Relaxed crystal structures

OsSe2 (Pa-3), relaxed in r2SCAN+rVV10:
{"group": "Pa-3", "cell": {"a": 5.958}, "sites": [["Os", "4a", 0, 0, 0], ["Se", "8c", 0.3784, 0.3784, 0.3784]]}

HfOs (Pm-3m), relaxed in r2SCAN+rVV10:
{"group": "Pm-3m", "cell": {"a": 3.234}, "sites": [["Os", "1a", 0, 0, 0], ["Hf", "1b", 0.5, 0.5, 0.5]]}

Os2HfSi (Fm-3m), relaxed in r2SCAN+rVV10:
{"group": "Fm-3m", "cell": {"a": 6.176}, "sites": [["Hf", "4a", 0, 0, 0], ["Si", "4b", 0.5, 0.5, 0.5], ["Os", "8c", 0.25, 0.25, 0.25]]}

Os2TiGe (Fm-3m), relaxed in r2SCAN+rVV10:
{"group": "Fm-3m", "cell": {"a": 6.069}, "sites": [["Ti", "4a", 0, 0, 0], ["Ge", "4b", 0.5, 0.5, 0.5], ["Os", "8c", 0.25, 0.25, 0.25]]}

HfOsIrGa (F-43m), relaxed in r2SCAN+rVV10:
{"group": "F-43m", "cell": {"a": 6.257}, "sites": [["Hf", "4a", 0, 0, 0], ["Ga", "4b", 0.5, 0.5, 0.5], ["Os", "4c", 0.25, 0.25, 0.25], ["Ir", "4d", 0.75, 0.75, 0.75]]}

Os2HfGe (Fm-3m), relaxed in r2SCAN+rVV10:
{"group": "Fm-3m", "cell": {"a": 6.247}, "sites": [["Hf", "4a", 0, 0, 0], ["Ge", "4b", 0.5, 0.5, 0.5], ["Os", "8c", 0.25, 0.25, 0.25]]}

TaTcOsGe (F-43m), relaxed in r2SCAN+rVV10:
{"group": "F-43m", "cell": {"a": 6.181}, "sites": [["Ta", "4a", 0, 0, 0], ["Ge", "4b", 0.5, 0.5, 0.5], ["Os", "4c", 0.25, 0.25, 0.25], ["Tc", "4d", 0.75, 0.75, 0.75]]}

OsGa2 (I4/mmm), relaxed in r2SCAN+rVV10:
{"group": "I4/mmm", "cell": {"a": 3.198, "c": 8.182}, "sites": [["Os", "2a", 0, 0, 0], ["Ga", "4e", 0, 0, 0.3349]]}

ScOs2As (Fm-3m), relaxed in r2SCAN+rVV10:
{"group": "Fm-3m", "cell": {"a": 6.181}, "sites": [["Sc", "4a", 0, 0, 0], ["As", "4b", 0.5, 0.5, 0.5], ["Os", "8c", 0.25, 0.25, 0.25]]}
